Relaxed surfaces of SbTa3 (Pm-3n)

Miller indices refer to the conventional cell with roughly a = 5.3 Å. A slab's termination, or an adsorbate's site, needn't be the most stable one. Unless it was free, the lattice is the bulk crystal's, which may come from another functional.

A (211) slab (10 Sb and 30 Ta atoms), relaxed in r2SCAN:
40
Lattice="7.4528 0 0 0 9.1278 0 0 0 24.5815" pbc="T T F"
Ta 2.642 3.988 7.718
Ta 4.811 8.552 7.718
Sb 7.352 3.002 7.909
Sb 0.101 7.566 7.909
Ta 2.196 0.526 7.983
Ta 5.257 5.09 7.983
Ta 4.474 2.299 8.63
Ta 2.979 6.863 8.63
Ta 6.469 0.773 9.611
Ta 0.984 5.337 9.611
Ta 1.858 2.241 10.058
Ta 5.595 6.805 10.058
Sb 3.71 4.544 10.286
Sb 3.743 9.108 10.286
Ta 6.513 3.831 10.668
Ta 0.94 8.395 10.668
Ta 4.683 2.261 11.731
Ta 2.77 6.825 11.731
Sb 0 1.521 12.291
Ta 1.783 3.803 12.291
Sb 0 6.085 12.291
Ta 5.67 8.367 12.291
Ta 2.77 0.782 12.851
Ta 4.683 5.346 12.851
Ta 6.513 3.775 13.914
Ta 0.94 8.339 13.914
Sb 3.71 3.062 14.295
Sb 3.743 7.626 14.295
Ta 5.595 0.802 14.524
Ta 1.858 5.366 14.524
Ta 0.984 2.269 14.97
Ta 6.469 6.833 14.97
Ta 2.979 0.743 15.952
Ta 4.474 5.307 15.952
Ta 5.257 2.517 16.598
Ta 2.196 7.081 16.598
Sb 0.101 0.041 16.673
Sb 7.352 4.605 16.673
Ta 2.642 3.618 16.864
Ta 4.811 8.182 16.864

A (310) slab (28 Sb and 84 Ta atoms), relaxed in r2SCAN:
112
Lattice="10.5399 0 0 0 16.6651 0 0 0 26.5655" pbc="T T F"
Sb 0.046 16.538 7.448
Sb 2.623 8.445 7.452
Ta 7.894 8.464 7.799
Ta 2.663 11.328 8.037
Ta 5.331 7.347 8.139
Ta 10.468 7.353 8.15
Ta 3.894 14.02 8.524
Ta 1.391 14.115 8.509
Ta 6.594 14.134 8.563
Ta 9.194 14.194 8.565
Ta 2.731 0.089 8.676
Ta 7.878 0.081 8.661
Sb 7.906 3.308 8.842
Ta 5.257 4.747 8.824
Sb 2.626 3.282 8.854
Ta 0 4.752 8.855
Sb 5.319 11.564 9.117
Sb 10.51 11.607 9.126
Ta 2.614 6.207 9.302
Ta 7.896 6.261 9.363
Ta 5.275 2.104 9.544
Ta 10.529 2.082 9.519
Ta 1.31 9.171 10.028
Ta 3.938 9.179 10.02
Ta 6.597 9.133 10.119
Ta 9.2 9.147 10.117
Ta 5.273 16.233 10.236
Ta 7.896 12.069 10.276
Ta 10.528 16.233 10.373
Ta 2.637 12.076 10.457
Sb 5.269 6.66 10.874
Sb 10.514 6.673 10.887
Sb 2.638 14.981 10.918
Sb 7.897 14.978 10.93
Ta 7.921 1.233 11.043
Ta 2.595 1.225 11.08
Ta 5.281 13.724 11.222
Ta 10.53 13.739 11.246
Ta 1.313 4.141 11.488
Ta 3.944 4.123 11.479
Ta 6.581 4.119 11.5
Ta 9.214 4.126 11.511
Ta 2.626 7.12 11.946
Ta 7.891 7.133 12.038
Ta 0.011 11.277 12.148
Ta 5.241 11.261 12.128
Sb 5.259 1.615 12.371
Sb 0.001 1.662 12.412
Sb 2.624 10.004 12.552
Sb 7.899 10.043 12.586
Ta 5.266 8.756 12.862
Ta 10.527 8.764 12.868
Ta 7.919 12.899 12.923
Ta 2.622 12.895 12.996
Ta 1.308 15.85 13.278
Ta 3.954 15.824 13.29
Ta 6.578 15.814 13.287
Ta 9.224 15.839 13.276
Ta 2.65 2.1 13.642
Ta 7.892 2.104 13.57
Ta 5.257 6.235 13.697
Ta 10.536 6.243 13.704
Sb 2.629 4.955 13.979
Sb 7.894 4.994 14.013
Sb 5.271 13.336 14.154
Sb 10.529 13.384 14.195
Ta 5.281 3.721 14.418
Ta 10.511 3.738 14.438
Ta 2.622 7.866 14.528
Ta 7.896 7.879 14.62
Ta 1.311 10.88 15.065
Ta 3.944 10.873 15.054
Ta 6.583 10.857 15.078
Ta 9.214 10.876 15.087
Ta 0.011 1.275 15.343
Ta 5.26 1.259 15.32
Ta 2.651 13.765 15.523
Ta 7.865 13.774 15.486
Sb 2.627 0.021 15.635
Sb 7.908 0.017 15.647
Sb 5.244 8.325 15.678
Sb 10.539 8.338 15.692
Ta 7.907 2.922 16.109
Ta 5.258 15.431 16.192
Ta 2.626 2.929 16.29
Ta 0.003 15.43 16.33
Ta 1.327 5.865 16.446
Ta 3.93 5.852 16.448
Ta 6.58 5.828 16.537
Ta 9.208 5.82 16.545
Ta 0.005 12.895 17.022
Ta 5.259 12.916 17.046
Ta 2.626 8.738 17.203
Ta 7.884 8.792 17.263
Sb 0.049 3.435 17.449
Sb 5.24 3.391 17.44
Ta 5.27 10.246 17.71
Ta 10.526 10.252 17.741
Sb 2.636 11.691 17.723
Sb 7.896 11.717 17.712
Ta 2.608 14.918 17.905
Ta 8.001 14.91 17.89
Ta 3.924 0.805 18.001
Ta 1.324 0.865 18.003
Ta 9.164 0.979 18.041
Ta 6.661 0.883 18.057
Ta 5.198 7.645 18.416
Ta 0.061 7.652 18.426
Ta 7.933 3.671 18.529
Ta 2.624 6.534 18.767
Sb 7.893 6.553 19.113
Sb 5.316 15.125 19.118

A (110) slab (6 Sb and 18 Ta atoms), relaxed in r2SCAN with the first 8 atoms held:
24
Lattice="5.27 0 0 0 7.4528 0 0 0 25.1477" pbc="T T F"
Sb 2.635 0 11.176
Sb 0 3.726 11.176
Ta 2.635 4.658 12.108
Ta 0 6.521 12.108
Ta 1.317 1.863 13.04
Ta 3.952 1.863 13.04
Ta 0 4.658 13.971
Ta 2.635 6.521 13.971
Sb 0 0.062 7.491
Sb 2.635 3.665 7.491
Ta 2.635 0.737 8.39
Ta 0 2.99 8.39
Ta 1.317 5.59 9.395
Ta 3.952 5.59 9.395
Ta 0 1.013 10.243
Ta 2.635 2.713 10.243
Sb 0 0.031 14.829
Sb 2.635 3.695 14.829
Ta 2.635 0.968 16.071
Ta 0 2.758 16.071
Ta 1.317 5.59 16.605
Ta 3.952 5.59 16.605
Ta 0 0.614 17.555
Ta 2.635 3.113 17.555

A (320) slab (28 Sb and 84 Ta atoms), relaxed in r2SCAN:
112
Lattice="5.27 0 0 0 38.0022 0 0 0 25.1314" pbc="T T F"
Sb 2.635 37.136 7.425
Ta 2.635 14.964 7.878
Ta 2.635 34.042 7.913
Sb 0 2.926 8.216
Sb 0 21.899 8.245
Ta 0 36.409 8.292
Ta 0 7.934 8.432
Ta 1.385 12.431 8.369
Ta 3.885 12.431 8.369
Ta 0 17.403 8.356
Ta 1.383 31.416 8.387
Ta 3.887 31.416 8.387
Ta 0 26.912 8.454
Ta 2.635 9.485 8.564
Ta 2.635 28.457 8.577
Sb 2.635 6.543 8.695
Sb 2.635 25.519 8.727
Ta 2.635 3.449 9.259
Ta 2.635 22.411 9.305
Ta 0 15.052 9.45
Ta 0 33.999 9.48
Ta 0 5.551 9.638
Ta 1.311 0.698 9.715
Ta 3.959 0.698 9.715
Sb 0 10.309 9.745
Ta 0 24.53 9.671
Ta 2.635 16.809 9.753
Ta 1.305 19.694 9.779
Ta 3.965 19.694 9.779
Sb 0 29.287 9.768
Ta 2.635 35.7 9.963
Sb 2.635 13.937 10.486
Sb 2.635 32.874 10.512
Ta 2.635 11 10.74
Ta 2.635 29.964 10.749
Ta 0 3.348 11.115
Ta 1.317 8.025 11.052
Ta 3.953 8.025 11.052
Ta 0 12.834 11.079
Sb 0 17.467 11.146
Ta 0 22.32 11.144
Ta 1.317 27.002 11.08
Ta 3.953 27.002 11.08
Ta 0 31.805 11.114
Sb 0 36.476 11.114
Ta 2.635 5.121 11.382
Ta 2.635 24.103 11.417
Sb 2.635 2.229 11.858
Sb 2.635 21.206 11.903
Ta 2.635 18.27 12.139
Ta 2.635 37.313 12.129
Ta 0 1.073 12.492
Ta 0 20.049 12.525
Sb 0 5.86 12.551
Ta 0 10.645 12.606
Ta 1.314 15.347 12.566
Ta 3.956 15.347 12.566
Sb 0 24.834 12.581
Ta 0 29.622 12.64
Ta 1.312 34.348 12.566
Ta 3.958 34.348 12.566
Ta 2.635 12.424 12.993
Ta 2.635 31.384 13.003
Sb 2.635 9.488 13.228
Sb 2.635 28.465 13.273
Ta 2.635 6.591 13.714
Ta 2.635 25.573 13.75
Ta 0 8.374 13.987
Sb 0 13.227 13.985
Ta 0 27.346 14.016
Sb 0 32.22 14.017
Ta 0 36.891 14.017
Ta 1.317 3.692 14.051
Ta 3.953 3.692 14.051
Ta 0 17.861 14.053
Ta 1.317 22.669 14.08
Ta 3.953 22.669 14.08
Ta 2.635 0.73 14.382
Ta 2.635 19.695 14.392
Sb 2.635 16.757 14.646
Sb 2.635 35.822 14.619
Ta 2.635 32.996 15.168
Sb 0 1.407 15.364
Ta 1.305 11 15.353
Ta 3.965 11 15.353
Ta 2.635 13.885 15.379
Sb 0 20.386 15.386
Ta 1.311 29.996 15.417
Ta 3.959 29.996 15.417
Ta 0 6.164 15.46
Ta 0 25.144 15.493
Ta 0 15.642 15.682
Ta 0 34.697 15.651
Ta 2.635 8.283 15.826
Ta 2.635 27.245 15.872
Sb 2.635 5.175 16.405
Sb 2.635 24.151 16.436
Ta 2.635 2.237 16.554
Ta 2.635 21.209 16.567
Ta 0 3.782 16.677
Ta 0 22.76 16.7
Ta 1.383 37.28 16.745
Ta 3.887 37.28 16.745
Ta 0 13.291 16.776
Ta 1.385 18.263 16.762
Ta 3.885 18.263 16.762
Ta 0 32.287 16.839
Sb 0 8.795 16.886
Sb 0 27.768 16.915
Ta 2.635 34.654 17.218
Ta 2.635 15.73 17.254
Sb 2.635 31.56 17.706

A (110) slab (6 Sb and 18 Ta atoms), relaxed in r2SCAN:
24
Lattice="5.27 0 0 0 7.4528 0 0 0 26.0793" pbc="T T F"
Sb 2.635 7.416 7.468
Ta 2.635 4.511 8.502
Ta 0 6.849 8.45
Ta 1.32 1.862 9.443
Ta 3.95 1.862 9.443
Ta 0 4.685 10.052
Ta 2.635 6.436 10.223
Sb 0 7.413 11.233
Sb 2.635 3.721 11.25
Ta 2.635 0.922 12.093
Ta 0 2.778 12.064
Ta 1.317 5.579 13.04
Ta 3.952 5.579 13.04
Ta 0 0.922 13.986
Ta 2.635 2.778 14.016
Sb 0 3.721 14.829
Sb 2.635 7.413 14.846
Ta 0 6.436 15.856
Ta 2.635 4.685 16.027
Ta 1.315 1.862 16.636
Ta 3.955 1.862 16.636
Ta 0 4.511 17.578
Ta 2.635 6.849 17.629
Sb 0 7.416 18.611

A (210) slab (10 Sb and 30 Ta atoms), relaxed in r2SCAN with the first 16 atoms held:
40
Lattice="5.27 0 0 0 11.784 0 0 0 26.0948" pbc="T T F"
Sb 0 9.427 10.985
Ta 0 2.357 11.574
Sb 2.635 1.178 12.164
Ta 2.635 4.124 12.164
Ta 1.317 7.07 12.164
Ta 3.952 7.07 12.164
Ta 2.635 10.016 12.164
Ta 0 0 12.753
Sb 0 4.714 13.342
Ta 0 9.427 13.931
Ta 1.317 2.357 14.52
Ta 3.952 2.357 14.52
Ta 2.635 5.303 14.52
Sb 2.635 8.249 14.52
Ta 2.635 11.195 14.52
Ta 0 7.07 15.11
Sb 2.635 10.622 7.331
Ta 2.635 1.861 7.497
Ta 2.635 7.381 7.504
Ta 1.384 4.68 7.64
Ta 3.886 4.68 7.64
Ta 0 9.685 8.164
Sb 0 2.282 8.586
Ta 0 7.152 9.053
Ta 2.635 8.814 9.71
Ta 2.635 2.941 9.799
Ta 1.309 11.782 9.814
Ta 3.961 11.782 9.814
Sb 2.635 5.917 9.909
Ta 0 4.708 10.344
Sb 0 11.768 15.556
Ta 0 4.692 16.245
Ta 1.3 9.484 16.735
Ta 3.97 9.484 16.735
Ta 2.635 6.691 16.888
Ta 2.635 0.556 17.024
Sb 2.635 3.565 17.013
Ta 0 2.125 17.286
Sb 0 7.11 18.032
Ta 0 11.513 18.317

A (311) slab (28 Sb and 84 Ta atoms), relaxed in r2SCAN with the first 42 atoms held:
112
Lattice="12.9087 0 0 -4.3029 14.2711 0 0 0 26.0227" pbc="T T F"
Sb 2.151 0.649 11.025
Sb 0 7.784 11.025
Ta 0.538 3.081 11.422
Ta 3.765 3.081 11.422
Ta 6.454 4.865 11.422
Ta -1.614 10.217 11.422
Ta 1.614 10.217 11.422
Ta 4.303 12.001 11.422
Sb 6.454 1.946 11.82
Sb 4.303 9.082 11.82
Ta 9.144 0.811 12.217
Ta 12.371 0.811 12.217
Ta 4.303 6.163 12.217
Ta 6.992 7.946 12.217
Ta 10.219 7.946 12.217
Ta 2.151 13.298 12.217
Sb 10.757 3.243 12.614
Sb 8.606 10.379 12.614
Ta 4.303 0.324 13.011
Ta -0.538 5.676 13.011
Ta 9.144 5.676 13.011
Ta 2.151 7.46 13.011
Ta -2.689 12.812 13.011
Ta 6.992 12.812 13.011
Sb 2.151 4.541 13.409
Sb 0 11.676 13.409
Ta 2.151 1.622 13.806
Ta 4.841 3.406 13.806
Ta 8.068 3.406 13.806
Ta 0 8.757 13.806
Ta 2.689 10.541 13.806
Ta 5.916 10.541 13.806
Sb 6.454 5.838 14.203
Sb 4.303 12.974 14.203
Ta 6.992 1.135 14.6
Ta 10.219 1.135 14.6
Ta 0 2.919 14.6
Ta 4.841 8.271 14.6
Ta 8.068 8.271 14.6
Ta -2.151 10.055 14.6
Sb 0 0 14.998
Sb -2.151 7.136 14.998
Sb 8.486 2.705 7.746
Ta 4.292 7.713 7.7
Sb 6.374 9.853 7.697
Ta 10.351 0.431 7.784
Ta 8.193 7.528 7.777
Ta 9.934 5.253 8.198
Ta 7.77 12.408 8.193
Ta 7.087 5.217 8.411
Ta 4.946 12.359 8.416
Sb 0.094 3.75 8.545
Ta 0.208 6.644 8.488
Ta -1.944 13.809 8.49
Sb -2.03 10.892 8.551
Ta 2.762 2.386 8.952
Ta 0.659 9.52 8.952
Ta 0.079 0.796 9.095
Ta -2.061 7.932 9.083
Ta 5.915 2.826 9.182
Ta 3.814 9.953 9.165
Sb 4.24 5.186 9.33
Sb 2.122 12.353 9.33
Ta 8.066 0.49 9.659
Ta 5.94 7.628 9.711
Ta 8.674 9.381 9.835
Ta 4.816 0.558 9.927
Ta 10.825 2.232 9.871
Ta 2.686 7.667 9.885
Sb 8.634 6.507 10.374
Sb 6.46 13.649 10.379
Ta -1.602 5.331 10.527
Ta -3.742 12.477 10.519
Ta 8.621 3.598 10.596
Ta 6.464 10.729 10.589
Ta 1.599 5.358 10.652
Ta -0.517 12.513 10.656
Ta 10.766 4.234 15.36
Ta 3.737 6.022 15.429
Ta 8.575 11.359 15.374
Ta 1.588 13.148 15.427
Ta 0.535 5.981 15.485
Ta -1.624 13.109 15.511
Sb 4.272 1.295 15.647
Sb 2.127 8.455 15.646
Ta 8.581 5.551 16.14
Ta 6.437 12.723 16.094
Ta 2.656 3.671 16.178
Ta 0.491 10.8 16.162
Ta 5.894 3.724 16.308
Ta 3.762 10.871 16.372
Sb 8.664 2.628 16.693
Sb 6.461 9.773 16.693
Ta 4.267 14.004 16.842
Ta 1.642 1.273 16.937
Ta 6.376 6.842 16.855
Ta -0.514 8.393 16.934
Ta 11.446 1.119 17.068
Ta 9.252 8.216 17.073
Sb -0.004 3.737 17.472
Ta -1.712 6.073 17.542
Sb -2.177 10.841 17.476
Ta -3.856 13.236 17.53
Ta 6.274 1.082 17.611
Ta 4.102 8.217 17.606
Ta 1.699 6.684 17.825
Ta -0.405 13.815 17.829
Ta 4.073 2.393 18.248
Ta 1.894 9.553 18.236
Ta 7.224 4.715 18.321
Sb 4.299 5.339 18.315
Sb 2.193 12.48 18.279
